Relaxed structures: Fm-3m Na2O(111) on P-6m2 InSe(0001)

1 cell of Na2O(111) on 1 of InSe(0001), with [01-1] along [11-20]; the film is strained by +4.3% and +4.3% in the plane and −2.6% along its normal. The learned potential PET-MAD placed the film on the substrate, for up to three pairs of terminations. DFT then relaxed up to 6 Å on each side of the interface, with the rest of the substrate held and the rest of the film rigid, and the same atoms of each slab alone.

The interface (8 In, 12 Na, 6 O and 8 Se atoms), relaxed in r2SCAN+rVV10:
34
Lattice="4.026 0 0 -2.013 3.4866 0 0 0 64" pbc="T T F"
Se 0.005 0.007 7.021
In 0.005 2.331 8.293
In 0 2.324 11.082
Se 0 0 12.35
Se 2.013 1.162 15.472
In 0 0 16.74
In 0 0 19.527
Se 2.013 1.162 20.795
Se 0 0 23.917
In 0 2.324 25.185
In 0 2.324 27.973
Se 0 0 29.24
Se 2.013 1.162 32.362
In 0 0 33.624
In 2.012 3.485 36.415
Se 2.012 1.16 37.707
Na -0.003 2.322 40.057
O 4.024 0 40.849
Na 2.013 1.163 41.577
Na 4.022 0.003 43.172
O 2.01 1.165 43.918
Na -0.002 2.328 44.665
Na 2.01 1.166 46.243
O -0.003 2.328 46.995
Na 4.023 0.004 47.749
Na -0.003 2.328 49.313
O 4.023 0.004 50.065
Na 2.01 1.166 50.819
Na 4.023 0.004 52.383
O 2.013 1.171 53.136
Na -0.002 2.323 53.879
Na 2.012 1.17 55.449
O -0.003 2.328 56.216
Na 0.002 0.002 56.978

The strained slab of Fm-3m Na2O(111) alone (12 Na and 6 O atoms), relaxed in r2SCAN+rVV10:
18
Lattice="4.026 0 0 -2.013 3.4866 0 0 0 30.24" pbc="T T F"
Na 0 2.329 6.665
O -0.002 0.007 7.426
Na 2.011 1.17 8.182
Na 4.021 0.007 9.756
O 2.009 1.169 10.511
Na -0.003 2.33 11.258
Na 2.008 1.169 12.833
O -0.005 2.331 13.584
Na 4.021 0.006 14.338
Na -0.005 2.331 15.903
O 4.021 0.007 16.655
Na 2.008 1.169 17.408
Na 4.021 0.007 18.973
O 2.011 1.173 19.726
Na -0.004 2.326 20.468
Na 2.01 1.173 22.038
O -0.005 2.33 22.805
Na 0 0.005 23.568
